Relaxed structures from a DFT study of Al(C2H5)2F adsorbed on Al/Ni-terminated NiAl(110)

They can include metastable forms and reference structures, such as a clean host or a free molecule. Learned potentials proposed many of the starting structures, and made any amorphous part.

A slab (Al33C4FH10Ni32), relaxed in rev-vdW-DF2 with the first 32 atoms held:
80
Lattice="9.9787 0 0 -3.3262 9.408 0 0 0 25" pbc="T T F"
Ni 0 0 6
Al 2.495 0 6
Ni 4.989 0 6
Al 7.484 0 6
Al -0.832 2.352 6
Ni 1.663 2.352 6
Al 4.158 2.352 6
Ni 6.652 2.352 6
Ni -1.663 4.704 6
Al 0.832 4.704 6
Ni 3.326 4.704 6
Al 5.821 4.704 6
Al -2.495 7.056 6
Ni 0 7.056 6
Al 2.495 7.056 6
Ni 4.989 7.056 6
Al 0.832 1.176 8.037
Ni 3.326 1.176 8.037
Al 5.821 1.176 8.037
Ni 8.316 1.176 8.037
Ni 0 3.528 8.037
Al 2.495 3.528 8.037
Ni 4.989 3.528 8.037
Al 7.484 3.528 8.037
Al -0.832 5.88 8.037
Ni 1.663 5.88 8.037
Al 4.158 5.88 8.037
Ni 6.653 5.88 8.037
Ni -1.663 8.232 8.037
Al 0.832 8.232 8.037
Ni 3.326 8.232 8.037
Al 5.821 8.232 8.037
Ni 4.986 0.003 10.026
Ni 6.647 2.349 10.025
Al 4.156 2.357 10.048
Ni -1.651 4.701 10.029
Al 0.841 4.716 10.038
Ni 3.325 4.71 10.034
Ni -0.001 7.059 10.028
Ni 4.99 7.052 10.027
Al 4.152 9.399 10.045
Ni 0.004 0.015 10.064
Al 2.491 0 10.057
Ni 1.645 2.342 10.064
Al 9.144 2.347 10.066
Al 5.823 4.703 10.052
Al 2.494 7.063 10.055
Al 7.479 7.055 10.05
Ni 8.282 1.15 11.953
Ni 3.326 1.184 11.954
Ni 4.991 3.534 11.976
Ni 0.004 3.57 11.975
Ni 1.663 5.901 11.972
Ni 6.649 5.873 11.974
Ni -1.671 8.225 11.966
Ni 3.318 8.235 11.982
Al 2.493 3.537 12.143
Al 7.493 3.523 12.148
Al 5.809 1.179 12.166
Al -0.838 5.884 12.154
Al 4.157 5.886 12.166
Al 0.821 8.244 12.166
Al 5.81 8.217 12.158
Al 0.828 1.154 12.356
F 0.698 1.411 14.198
Al 0.337 3.231 14.425
H 2.925 3.721 14.704
H 7.802 2.913 15.03
H 8.045 5.458 14.979
C 1.999 3.95 15.269
H 1.932 5.055 15.268
C 8.661 3.415 15.51
C -1.673 4.863 15.873
H 8.857 2.834 16.433
H -0.835 5.379 16.368
H 7.438 4.925 16.551
H 2.247 2.311 16.71
C 2.148 3.408 16.702
H 3.037 3.819 17.209
H 1.274 3.661 17.323

A slab (Al33C4FH10Ni32), relaxed in rev-vdW-DF2 with the first 32 atoms held:
80
Lattice="9.9787 0 0 -3.3262 9.408 0 0 0 25" pbc="T T F"
Ni 0 0 6
Al 2.495 0 6
Ni 4.989 0 6
Al 7.484 0 6
Al -0.832 2.352 6
Ni 1.663 2.352 6
Al 4.158 2.352 6
Ni 6.652 2.352 6
Ni -1.663 4.704 6
Al 0.832 4.704 6
Ni 3.326 4.704 6
Al 5.821 4.704 6
Al -2.495 7.056 6
Ni 0 7.056 6
Al 2.495 7.056 6
Ni 4.989 7.056 6
Al 0.832 1.176 8.037
Ni 3.326 1.176 8.037
Al 5.821 1.176 8.037
Ni 8.316 1.176 8.037
Ni 0 3.528 8.037
Al 2.495 3.528 8.037
Ni 4.989 3.528 8.037
Al 7.484 3.528 8.037
Al -0.832 5.88 8.037
Ni 1.663 5.88 8.037
Al 4.158 5.88 8.037
Ni 6.653 5.88 8.037
Ni -1.663 8.232 8.037
Al 0.832 8.232 8.037
Ni 3.326 8.232 8.037
Al 5.821 8.232 8.037
Al 2.498 0.006 10.047
Al -0.827 2.354 10.048
Ni 1.661 2.354 10.024
Ni 6.653 2.352 10.028
Ni 3.329 4.7 10.035
Al 5.812 4.695 10.044
Ni 8.301 4.709 10.032
Ni 0.005 7.057 10.025
Al 2.496 7.05 10.046
Ni 1.666 9.405 10.021
Al 7.487 0.002 10.057
Al 4.158 2.345 10.054
Al 0.829 4.704 10.052
Al -2.493 7.06 10.067
Ni 5.005 7.066 10.066
Ni 6.647 9.393 10.065
Ni 3.324 8.22 11.949
Ni 3.335 1.171 11.977
Ni 8.326 1.189 11.963
Ni 0.002 3.53 11.974
Ni 4.99 3.504 11.975
Ni 6.648 5.845 11.988
Ni 1.665 5.873 11.974
Ni -1.631 8.249 11.96
Al -0.837 5.879 12.146
Al 0.845 1.189 12.159
Al 5.834 1.159 12.158
Al 2.492 3.52 12.155
Al 7.49 3.524 12.157
Al 4.161 5.868 12.156
Al 0.847 8.229 12.157
Al 5.824 8.259 12.347
F 5.909 8.028 14.193
Al 6.233 6.205 14.437
H 4.64 3.428 14.698
H 3.6 5.782 14.733
H -1.006 7.749 14.758
H -1.448 5.225 15.152
C 4.539 5.542 15.267
C -2.106 6.017 15.55
C 4.59 4.05 15.612
C -1.32 7.323 15.729
H 3.705 3.714 16.177
H 5.479 3.8 16.213
H 4.484 6.151 16.193
H -1.924 8.098 16.225
H -0.404 7.181 16.326
H 7.531 5.646 16.535

A slab (Al33C4FH10Ni32), relaxed in rev-vdW-DF2 with the first 32 atoms held:
80
Lattice="9.9787 0 0 -3.3262 9.408 0 0 0 25" pbc="T T F"
Ni 0 0 6
Al 2.495 0 6
Ni 4.989 0 6
Al 7.484 0 6
Al -0.832 2.352 6
Ni 1.663 2.352 6
Al 4.158 2.352 6
Ni 6.652 2.352 6
Ni -1.663 4.704 6
Al 0.832 4.704 6
Ni 3.326 4.704 6
Al 5.821 4.704 6
Al -2.495 7.056 6
Ni 0 7.056 6
Al 2.495 7.056 6
Ni 4.989 7.056 6
Al 0.832 1.176 8.037
Ni 3.326 1.176 8.037
Al 5.821 1.176 8.037
Ni 8.316 1.176 8.037
Ni 0 3.528 8.037
Al 2.495 3.528 8.037
Ni 4.989 3.528 8.037
Al 7.484 3.528 8.037
Al -0.832 5.88 8.037
Ni 1.663 5.88 8.037
Al 4.158 5.88 8.037
Ni 6.653 5.88 8.037
Ni -1.663 8.232 8.037
Al 0.832 8.232 8.037
Ni 3.326 8.232 8.037
Al 5.821 8.232 8.037
Al -0.825 2.361 10.045
Ni 1.667 2.353 10.027
Ni 6.654 2.358 10.024
Ni 3.322 4.703 10.035
Al 5.817 4.703 10.048
Ni 8.313 4.706 10.026
Al 2.487 7.042 10.037
Ni -0.002 7.056 10.028
Ni 1.671 9.397 10.03
Al 2.494 0.005 10.05
Al 7.489 0.004 10.067
Al 4.16 2.349 10.051
Al 0.825 4.702 10.055
Al -2.495 7.059 10.056
Ni 4.993 7.075 10.065
Ni 6.641 9.4 10.064
Ni 3.333 1.182 11.974
Ni 8.33 1.217 11.953
Ni -0.005 3.535 11.982
Ni 4.984 3.523 11.974
Ni 1.644 5.874 11.972
Ni 6.646 5.878 11.952
Ni -1.658 8.242 11.965
Ni 3.286 8.208 11.974
Al 5.83 1.168 12.147
Al 4.15 5.876 12.146
Al 0.843 1.191 12.158
Al 2.488 3.526 12.165
Al 7.477 3.538 12.166
Al -0.846 5.886 12.166
Al 0.825 8.237 12.155
Al 5.841 8.245 12.352
F 5.554 8.274 14.193
Al 3.726 7.947 14.414
H 4.164 5.326 14.649
H 0.823 9.231 14.984
H 6.425 0.982 15.052
C 3.677 6.126 15.241
H 2.616 5.818 15.315
C 2.948 9.401 15.521
C 1.47 9.195 15.879
H 6.886 0.014 16.445
H 1.297 8.218 16.36
H 4.418 0.561 16.567
C 4.336 6.172 16.632
H 5.4 6.451 16.565
H 4.287 5.197 17.144
H 3.848 6.909 17.29

A slab (Al33C4FH10Ni32), relaxed in rev-vdW-DF2 with the first 32 atoms held:
80
Lattice="9.9787 0 0 -3.3262 9.408 0 0 0 25" pbc="T T F"
Ni 0 0 6
Al 2.495 0 6
Ni 4.989 0 6
Al 7.484 0 6
Al -0.832 2.352 6
Ni 1.663 2.352 6
Al 4.158 2.352 6
Ni 6.652 2.352 6
Ni -1.663 4.704 6
Al 0.832 4.704 6
Ni 3.326 4.704 6
Al 5.821 4.704 6
Al -2.495 7.056 6
Ni 0 7.056 6
Al 2.495 7.056 6
Ni 4.989 7.056 6
Al 0.832 1.176 8.037
Ni 3.326 1.176 8.037
Al 5.821 1.176 8.037
Ni 8.316 1.176 8.037
Ni 0 3.528 8.037
Al 2.495 3.528 8.037
Ni 4.989 3.528 8.037
Al 7.484 3.528 8.037
Al -0.832 5.88 8.037
Ni 1.663 5.88 8.037
Al 4.158 5.88 8.037
Ni 6.653 5.88 8.037
Ni -1.663 8.232 8.037
Al 0.832 8.232 8.037
Ni 3.326 8.232 8.037
Al 5.821 8.232 8.037
Ni 4.996 0 10.023
Al 7.491 0 10.047
Al 4.153 2.345 10.045
Ni 6.654 2.346 10.027
Ni 1.66 2.352 10.025
Al 0.831 4.698 10.047
Ni 8.307 4.713 10.029
Al -2.488 7.067 10.044
Ni 0.001 7.055 10.029
Ni -3.32 9.406 10.032
Al 2.502 0.001 10.055
Al -0.832 2.352 10.053
Ni 3.338 4.714 10.066
Al 5.817 4.699 10.063
Ni 4.987 7.036 10.065
Al 2.495 7.054 10.058
Ni 3.335 1.172 11.979
Ni 8.322 1.173 11.978
Ni -0.002 3.523 11.973
Ni 4.981 3.492 11.955
Ni 1.651 5.866 11.963
Ni 6.68 5.886 11.982
Ni -1.638 8.24 11.976
Ni 3.339 8.241 11.953
Al 5.835 8.228 12.15
Al 0.838 1.178 12.159
Al 5.828 1.167 12.166
Al 2.486 3.511 12.158
Al 7.483 3.531 12.151
Al -0.83 5.872 12.155
Al 0.853 8.226 12.157
Al 4.13 5.873 12.346
F 4.374 5.827 14.191
Al 6.216 6.009 14.439
H -1.563 8.325 14.664
H 5.877 8.604 14.86
H 6.387 3.517 15.007
H 7.948 4.288 15.285
C 6.861 4.417 15.441
C 6.411 7.769 15.353
C -2.107 8.152 15.612
H -1.563 7.358 16.149
H -2.006 9.077 16.206
H 5.875 7.628 16.312
C 6.547 4.506 16.944
H 5.465 4.602 17.128
H 7.033 5.377 17.41
H 6.889 3.612 17.491

A slab (Al33C4FH10Ni32), relaxed in rev-vdW-DF2 with the first 32 atoms held:
80
Lattice="9.9787 0 0 -3.3262 9.408 0 0 0 25" pbc="T T F"
Ni 0 0 6
Al 2.495 0 6
Ni 4.989 0 6
Al 7.484 0 6
Al -0.832 2.352 6
Ni 1.663 2.352 6
Al 4.158 2.352 6
Ni 6.652 2.352 6
Ni -1.663 4.704 6
Al 0.832 4.704 6
Ni 3.326 4.704 6
Al 5.821 4.704 6
Al -2.495 7.056 6
Ni 0 7.056 6
Al 2.495 7.056 6
Ni 4.989 7.056 6
Al 0.832 1.176 8.037
Ni 3.326 1.176 8.037
Al 5.821 1.176 8.037
Ni 8.316 1.176 8.037
Ni 0 3.528 8.037
Al 2.495 3.528 8.037
Ni 4.989 3.528 8.037
Al 7.484 3.528 8.037
Al -0.832 5.88 8.037
Ni 1.663 5.88 8.037
Al 4.158 5.88 8.037
Ni 6.653 5.88 8.037
Ni -1.663 8.232 8.037
Al 0.832 8.232 8.037
Ni 3.326 8.232 8.037
Al 5.821 8.232 8.037
Ni -0.003 0.005 10.024
Ni 1.657 2.349 10.024
Al -0.834 2.358 10.048
Ni 3.338 4.701 10.031
Al 5.829 4.715 10.043
Ni 8.313 4.709 10.034
Ni 0 7.053 10.024
Al 2.489 7.054 10.049
Ni 4.989 7.058 10.028
Al -0.837 9.4 10.044
Ni 4.994 0.015 10.065
Al 7.481 0 10.056
Al 4.155 2.348 10.068
Ni 6.634 2.344 10.067
Al 0.833 4.703 10.052
Al -2.496 7.063 10.055
Ni 3.291 1.149 11.954
Ni 8.316 1.187 11.953
Ni -0.001 3.534 11.976
Ni 4.992 3.569 11.987
Ni 1.662 5.872 11.974
Ni 6.654 5.904 11.977
Ni -1.67 8.238 11.978
Ni 3.318 8.221 11.963
Al 2.502 3.521 12.143
Al 0.819 1.179 12.166
Al 7.48 3.539 12.151
Al -0.829 5.887 12.157
Al 4.154 5.884 12.156
Al 0.82 8.215 12.158
Al 5.809 8.249 12.16
Al 5.817 1.15 12.347
F 5.684 1.381 14.19
Al 5.323 3.195 14.447
H 6.945 5.962 14.677
H 7.926 3.56 14.759
H 2.738 5.197 14.832
H 2.889 2.652 15.096
C 7.005 3.858 15.299
C 3.657 3.322 15.524
C 7.037 5.36 15.601
C 3.072 4.718 15.77
H -2.005 5.673 16.092
H 7.05 3.276 16.242
H 3.806 5.398 16.23
H 6.207 5.662 16.259
H 2.193 4.692 16.435
H 3.937 2.862 16.494
